Relaxed surfaces of TiW3 (Immm)

Miller indices refer to the conventional cell with roughly a = 3.2 Å, b = 4.5 Å, c = 9.1 Å. A slab's termination, or an adsorbate's site, needn't be the most stable one. Unless it was free, the lattice is the bulk crystal's, which may come from another functional.

A (112) slab (7 Ti and 21 W atoms), relaxed in r2SCAN:
28
Lattice="5.2672 0 0 0.9297 5.3726 0 0 0 28.2062" pbc="T T F"
Ti 4.346 2.019 7.384
W 1.88 3.366 7.449
W 1.556 0.639 7.497
W 4.858 4.702 7.463
W 0.022 0.018 9.603
W 2.939 1.342 9.627
W 0.564 2.688 9.643
Ti 3.393 4.023 9.624
W 4.324 2.031 11.846
Ti 1.504 0.684 11.869
W 1.977 3.368 11.865
W 4.882 4.701 11.895
W 0.088 0.017 14.103
W 3.001 1.352 14.131
Ti 0.553 2.704 14.103
W 3.371 4.055 14.076
W 1.49 0.706 16.311
W 4.396 2.039 16.341
Ti 4.869 4.723 16.337
W 2.048 3.376 16.36
W 0.153 0.016 18.603
Ti 2.98 1.384 18.582
W 0.541 2.719 18.563
W 3.433 4.065 18.579
W 1.514 0.705 20.743
W 4.816 4.768 20.709
W 4.493 2.041 20.757
Ti 2.027 3.388 20.822

A (011) slab (4 Ti and 12 W atoms), relaxed in r2SCAN with the first 6 atoms held:
16
Lattice="3.1572 0 0 1.5786 5.0251 0 0 0 29.6661" pbc="T T F"
W 1.579 2.949 12.329
W 3.157 0.978 13.301
Ti 3.157 3.933 14.322
W 1.579 1.862 15.344
W 1.579 4.916 16.316
W 3.157 2.945 17.288
W 3.157 2.892 7.547
W 1.579 1.008 8.322
W 1.579 3.999 9.298
Ti 3.157 1.955 10.346
W 3.157 4.921 11.362
Ti 1.579 0.883 18.311
W 1.578 3.84 19.325
W 3.156 1.877 20.35
W 3.156 4.881 21.233
Ti 1.577 2.894 22.2

A (010) slab (7 Ti and 21 W atoms), relaxed in r2SCAN:
28
Lattice="3.1572 0 0 0 9.0136 0 0 0 28.0761" pbc="T T F"
Ti 0 0 7.327
W 0 4.507 7.405
W 1.579 2.359 7.464
W 1.579 6.655 7.464
W 1.579 0 9.545
W 0 2.215 9.585
Ti 1.579 4.507 9.616
W 0 6.799 9.585
Ti 0 0 11.798
W 1.579 2.301 11.821
W 0 4.507 11.824
W 1.579 6.712 11.821
W 1.579 0 14.038
W 0 2.196 14.038
Ti 1.579 4.507 14.038
W 0 6.817 14.038
Ti 0 0 16.278
W 1.579 2.301 16.255
W 0 4.507 16.252
W 1.579 6.712 16.255
W 1.579 0 18.531
W 0 2.215 18.491
Ti 1.579 4.507 18.46
W 0 6.799 18.491
W 1.579 2.359 20.612
W 1.579 6.655 20.612
Ti 0 0 20.749
W 0 4.507 20.671

A (001) slab (3 Ti and 9 W atoms), relaxed in r2SCAN with the first 4 atoms held:
12
Lattice="3.1572 0 0 0 4.4454 0 0 0 26.0625" pbc="T T F"
W 0 2.223 11.877
W 1.579 0 11.988
W 0 0 14.186
Ti 1.579 2.223 14.186
W 1.579 0 7.436
W 0 2.223 7.521
Ti 0 0 9.671
W 1.579 2.223 9.672
W 1.579 0 16.396
W 0 2.223 16.485
W 1.579 2.223 18.599
Ti 0 0 18.654

A (132) slab (8 Ti and 24 W atoms), relaxed in r2SCAN:
32
Lattice="5.2672 0 0 -0.5527 9.3405 0 0 0 23.7713" pbc="T T F"
Ti 0.921 2.815 7.445
W 4.537 5.178 7.53
W 3.297 7.514 7.548
W 2.444 0.431 7.584
Ti 1.845 5.446 8.607
W 0.409 7.808 8.65
W 4.856 0.75 8.652
W 3.418 3.082 8.683
W 1.923 1.177 9.939
W 0.49 3.492 9.933
W 4.307 5.812 9.946
Ti 2.847 8.16 9.961
W 2.828 3.909 11.218
W 1.428 6.217 11.233
W 0.021 8.527 11.243
Ti 4.357 1.555 11.273
Ti -0.003 4.279 12.498
W 3.781 6.647 12.529
W 2.373 8.958 12.538
W 1.527 1.925 12.553
W 0.047 0.022 13.826
W 3.864 2.343 13.838
W 2.431 4.657 13.832
Ti 0.954 7.014 13.81
W 0.936 2.752 15.089
W 4.765 5.084 15.119
W 3.392 7.366 15.121
Ti 2.509 0.388 15.165
W 5.084 0.656 16.241
W 1.91 5.403 16.188
W 0.504 7.66 16.223
Ti 3.433 3.019 16.327

A (116) slab (8 Ti and 24 W atoms), relaxed in r2SCAN:
32
Lattice="5.4524 0 0 -2.6942 8.9411 0 0 0 23.9183" pbc="T T F"
Ti 0.775 0.076 7.498
W 3.507 0.145 7.608
W 0.8 4.5 7.577
W 3.522 4.533 7.607
W 1.787 2.343 8.742
W 4.521 2.284 8.676
W -0.876 6.771 8.695
Ti 1.84 6.794 8.702
W 2.71 0.059 9.969
Ti -0.001 4.559 10
W 2.725 4.56 10.006
W -0.003 0.098 10.054
W 0.889 2.328 11.318
Ti 3.618 2.32 11.318
W -1.801 6.773 11.271
W 0.924 6.817 11.348
Ti 1.802 0.098 12.6
W 4.532 0.09 12.6
W 1.802 4.542 12.571
W -0.925 4.585 12.647
W -0.029 2.319 13.864
W 2.71 2.359 13.949
W 0.001 6.798 13.913
Ti 2.727 6.799 13.919
W 0.899 0.133 15.243
W 3.633 0.074 15.177
Ti 0.886 4.565 15.216
W 3.603 4.587 15.223
W 1.914 2.273 16.31
W -0.796 6.825 16.311
W 1.926 6.858 16.342
Ti 4.645 2.342 16.42

A (123) slab (14 Ti and 42 W atoms), relaxed in r2SCAN:
56
Lattice="5.2672 0 0 -0.0331 15.4444 0 0 0 25.6256" pbc="T T F"
Ti -0.017 15.344 7.518
W 2.405 6.358 7.992
W 2.455 14.096 7.994
W 4.837 12.904 8.223
W 4.765 5.22 8.294
W 1.819 3.922 8.563
W 1.847 11.61 8.582
Ti 4.277 2.608 8.858
Ti 4.3 10.334 8.855
W 1.498 1.314 9.315
W 1.514 9.05 9.343
W 3.894 0.02 9.713
W 3.872 7.732 9.669
W 0.967 6.461 10.075
W 0.945 14.168 10.104
Ti 3.375 5.15 10.5
Ti 3.381 12.864 10.503
W 0.542 3.872 10.876
W 0.541 11.583 10.89
W 2.909 2.586 11.24
W 2.914 10.295 11.232
W 0 1.314 11.619
W -0.007 9.022 11.599
Ti 2.448 0.035 12.048
Ti 2.432 7.748 12.047
W 4.874 6.454 12.462
W 4.865 14.182 12.456
W 1.964 5.167 12.813
W 1.947 12.89 12.813
W 4.321 3.881 13.164
W 4.297 11.598 13.169
Ti 1.495 2.586 13.579
Ti 1.479 10.3 13.577
W 3.934 1.313 14.026
W 3.928 9.021 14.006
W 1.013 0.039 14.394
W 1.018 7.748 14.386
W 3.386 6.463 14.75
W 3.354 14.196 14.736
Ti 0.552 5.184 15.126
Ti 0.513 12.916 15.122
W 2.949 11.612 15.522
W 2.96 3.874 15.55
W 0.033 10.314 15.913
W 0.055 2.603 15.956
W 2.414 1.285 16.283
W 2.43 9.021 16.311
Ti 4.895 0.001 16.771
Ti 4.918 7.726 16.768
W 2.047 14.169 17.044
W 2.108 6.413 17.062
W 4.429 5.115 17.332
W 4.324 12.875 17.402
W 1.522 3.977 17.634
W 1.439 11.683 17.632
Ti 3.911 10.435 18.107

A (015) slab (14 Ti and 42 W atoms), relaxed in r2SCAN:
56
Lattice="3.1572 0 0 0 23.9849 0 0 0 26.434" pbc="T T F"
Ti 0 0.005 7.505
W 0 7.105 8.041
W 1.579 19.108 8.007
W 1.579 1.931 8.241
W 0 13.771 8.466
W 1.579 9.042 8.625
W 0 21.031 8.614
Ti 0 4.029 8.957
Ti 1.579 16.009 8.999
W 0 11.101 9.456
W 1.579 23.102 9.516
W 1.579 6.169 9.868
W 0 18.149 9.855
W 0 1.215 10.267
W 1.579 13.184 10.322
Ti 0 8.251 10.736
Ti 1.579 20.211 10.736
W 1.579 3.251 11.134
W 0 15.254 11.166
W 1.579 10.29 11.546
W 0 22.278 11.562
W 0 5.334 11.902
W 1.579 17.328 11.922
Ti 1.579 0.36 12.387
Ti 0 12.33 12.415
W 0 19.36 12.844
W 1.579 7.367 12.854
W 0 2.43 13.21
W 1.579 14.414 13.224
W 0 9.477 13.58
W 1.579 21.469 13.59
Ti 1.579 4.514 14.019
Ti 0 16.485 14.047
W 1.579 11.51 14.532
W 0 23.502 14.512
W 0 6.554 14.888
W 1.579 18.551 14.872
W 1.579 1.59 15.268
W 0 13.593 15.3
Ti 1.579 8.593 15.698
Ti 0 20.618 15.698
W 0 3.66 16.112
W 1.579 15.629 16.167
W 0 10.675 16.566
W 1.579 22.68 16.579
W 0 17.727 16.918
W 1.579 5.743 16.978
Ti 0 0.836 17.435
Ti 1.579 12.815 17.477
W 0 7.802 17.809
W 1.579 19.798 17.82
W 1.579 3.073 17.968
W 0 14.913 18.193
W 1.579 9.739 18.393
W 0 21.721 18.427
Ti 1.579 16.839 18.929

A (013) slab (12 Ti and 36 W atoms), relaxed in r2SCAN:
48
Lattice="3.1572 0 0 0 16.0964 0 0 0 29.6757" pbc="T T F"
W 1.579 13.899 7.543
W 1.579 11.289 8.132
W 0 3.116 8.216
Ti 0 16.01 8.546
Ti 1.579 7.986 8.682
W 1.579 4.884 9.206
W 0 12.989 9.332
W 1.579 1.809 9.84
W 0 9.833 9.795
W 0 6.728 10.467
W 1.579 14.825 10.532
Ti 0 3.656 11.121
Ti 1.579 11.665 11.128
W 0 0.596 11.697
W 1.579 8.643 11.652
W 1.579 5.513 12.332
W 0 13.563 12.373
W 1.579 2.393 13.031
W 0 10.421 13.017
Ti 0 7.336 13.575
Ti 1.579 15.414 13.6
W 0 4.289 14.183
W 1.579 12.333 14.17
W 1.579 9.195 14.821
W 0 1.172 14.855
W 1.579 6.078 15.492
W 0 14.131 15.505
Ti 1.579 3.03 16.1
Ti 0 11.049 16.076
W 0 7.974 16.644
W 1.579 16.043 16.659
W 0 4.854 17.344
W 1.579 12.901 17.303
W 0 1.724 18.024
W 1.579 9.77 17.979
Ti 0 14.798 18.548
Ti 1.579 6.711 18.555
W 0 11.638 19.144
W 1.579 3.639 19.209
W 0 8.558 19.836
W 1.579 0.534 19.881
W 1.579 13.474 20.344
W 0 5.483 20.469
Ti 0 2.381 20.994
Ti 1.579 10.453 21.13
W 1.579 7.251 21.46
W 0 15.174 21.543
W 0 12.565 22.133

A (015) slab (7 Ti and 21 W atoms), relaxed in r2SCAN with the first 10 atoms held:
28
Lattice="3.1572 0 0 1.5786 11.9924 0 0 0 25.9648" pbc="T T F"
W 3.157 2.426 11.077
W 3.157 9.473 11.443
Ti 1.579 4.486 11.913
W 1.579 11.491 12.382
W 3.157 6.545 12.748
W 1.579 1.6 13.114
Ti 1.579 8.605 13.583
W 3.157 3.618 14.052
W 3.157 10.665 14.418
W 1.579 5.719 14.785
W 3.157 11.247 7.569
W 1.579 5.963 7.976
W 3.157 1.186 8.161
Ti 3.157 8.154 8.505
W 1.579 3.233 8.996
W 1.579 10.303 9.393
W 3.157 5.329 9.82
Ti 1.579 0.385 10.273
W 1.579 7.4 10.685
Ti 3.157 0.735 15.239
W 3.157 7.743 15.692
W 1.579 2.794 16.104
W 1.579 9.837 16.46
Ti 3.157 4.919 16.968
W 3.157 11.909 17.361
W 1.578 7.011 17.708
W 3.157 1.847 17.958
Ti 3.157 8.932 18.461

A (211) slab (14 Ti and 42 W atoms), relaxed in r2SCAN:
56
Lattice="5.2672 0 0 1.1384 16.3636 0 0 0 25.0141" pbc="T T F"
W 4.832 1.452 7.597
W 4.271 6.649 7.912
W 4.839 14.95 7.931
Ti 3.422 3.727 8.096
Ti 3.99 11.898 8.202
W 2.502 0.785 8.51
W 3.04 8.917 8.61
W 2.011 5.969 8.844
W 2.641 14.114 8.839
W 0.922 2.946 9.18
W 1.593 11.092 9.227
Ti 5.813 8.185 9.473
Ti 1.157 16.359 9.568
W 4.856 5.239 9.922
W 5.48 13.385 9.904
W 3.865 2.239 10.303
W 4.465 10.398 10.277
W 3.372 7.394 10.67
W 3.958 15.566 10.683
Ti 2.418 4.447 11.016
Ti 3.047 12.593 11.023
W 1.496 1.483 11.411
W 2.066 9.654 11.401
W 1.003 6.651 11.768
W 1.605 14.809 11.792
W 5.852 11.809 12.143
W 5.253 3.634 12.15
Ti 4.321 0.675 12.507
Ti 4.89 8.857 12.507
W 3.928 5.905 12.871
W 4.528 14.079 12.864
W 2.909 2.904 13.223
W 3.511 11.063 13.246
W 2.447 8.059 13.613
W 3.017 16.23 13.603
Ti 1.466 5.121 13.991
Ti 2.095 13.267 13.999
W 0.555 2.148 14.331
W 1.141 10.32 14.344
W 5.316 7.316 14.737
W 5.915 15.474 14.711
W 4.3 4.328 15.11
W 4.924 12.474 15.092
Ti 3.356 1.354 15.446
Ti 3.967 9.528 15.541
W 2.92 6.621 15.787
W 3.591 14.767 15.834
W 1.872 3.6 16.176
W 2.502 11.744 16.17
W 1.474 8.797 16.404
W 0.873 0.565 16.504
Ti 0.523 5.815 16.812
Ti 1.092 13.987 16.918
W 4.941 2.764 17.083
W 5.51 11.064 17.102
W 4.948 16.262 17.417

A (125) slab (18 Ti and 54 W atoms), relaxed in r2SCAN:
72
Lattice="7.7222 0 0 -2.5364 12.7993 0 0 0 26.259" pbc="T T F"
W 5.332 10.652 7.608
W 3.81 1.509 7.926
W -1.348 7.926 7.961
Ti 2.613 11.461 8.034
Ti 0.016 5.01 8.084
W 3.934 8.679 8.381
W 1.326 2.291 8.471
W 5.272 5.677 8.677
W 0.056 12.119 8.661
W 6.477 2.818 9.018
W 1.354 9.214 9.003
Ti 2.69 6.367 9.202
Ti 5.191 12.762 9.222
W 3.882 3.541 9.54
W -1.234 9.912 9.64
W 5.125 0.635 9.91
W 0.057 7.006 9.917
W 1.312 4.138 10.273
W 3.894 10.541 10.276
Ti 2.556 1.278 10.583
Ti 5.164 7.663 10.592
W 1.323 11.222 10.844
W 6.458 4.822 10.858
W 0.006 1.911 11.208
W 2.609 8.312 11.199
W 3.884 5.415 11.545
W -1.245 11.825 11.578
Ti 5.174 2.564 11.849
Ti 0.054 8.964 11.873
W 1.323 6.139 12.13
W 3.911 12.526 12.146
W 2.601 3.225 12.487
W 5.19 9.618 12.5
W 3.874 0.304 12.844
W -1.255 6.709 12.848
Ti 0.026 3.868 13.138
Ti 2.612 10.274 13.121
W 1.301 1.039 13.415
W 3.893 7.433 13.411
W 5.17 4.523 13.759
W 0.037 10.917 13.772
W 6.45 1.616 14.113
W 1.315 8.002 14.129
Ti 2.584 5.178 14.386
Ti 5.186 11.577 14.41
W 3.883 2.317 14.681
W -1.245 8.727 14.715
W 0.029 5.83 15.06
W 2.632 12.231 15.051
W 1.315 2.92 15.415
W 3.902 9.32 15.401
Ti 2.619 0.065 15.676
Ti 5.196 6.479 15.667
W 6.467 3.601 15.983
W 1.326 10.004 15.986
W 0.049 0.708 16.349
W 2.581 7.136 16.342
W 3.872 4.23 16.619
W -1.244 10.601 16.72
Ti 5.17 1.379 17.037
Ti -0.052 7.775 17.057
W 3.883 11.324 17.241
W 1.284 4.928 17.256
W 2.582 2.023 17.598
W 5.088 8.465 17.582
W 1.312 11.851 17.788
W 6.426 5.463 17.878
Ti 0.025 2.681 18.225
Ti 2.622 9.132 18.175
W 3.986 6.216 18.298
W -1.171 12.633 18.333
W 5.028 3.49 18.651
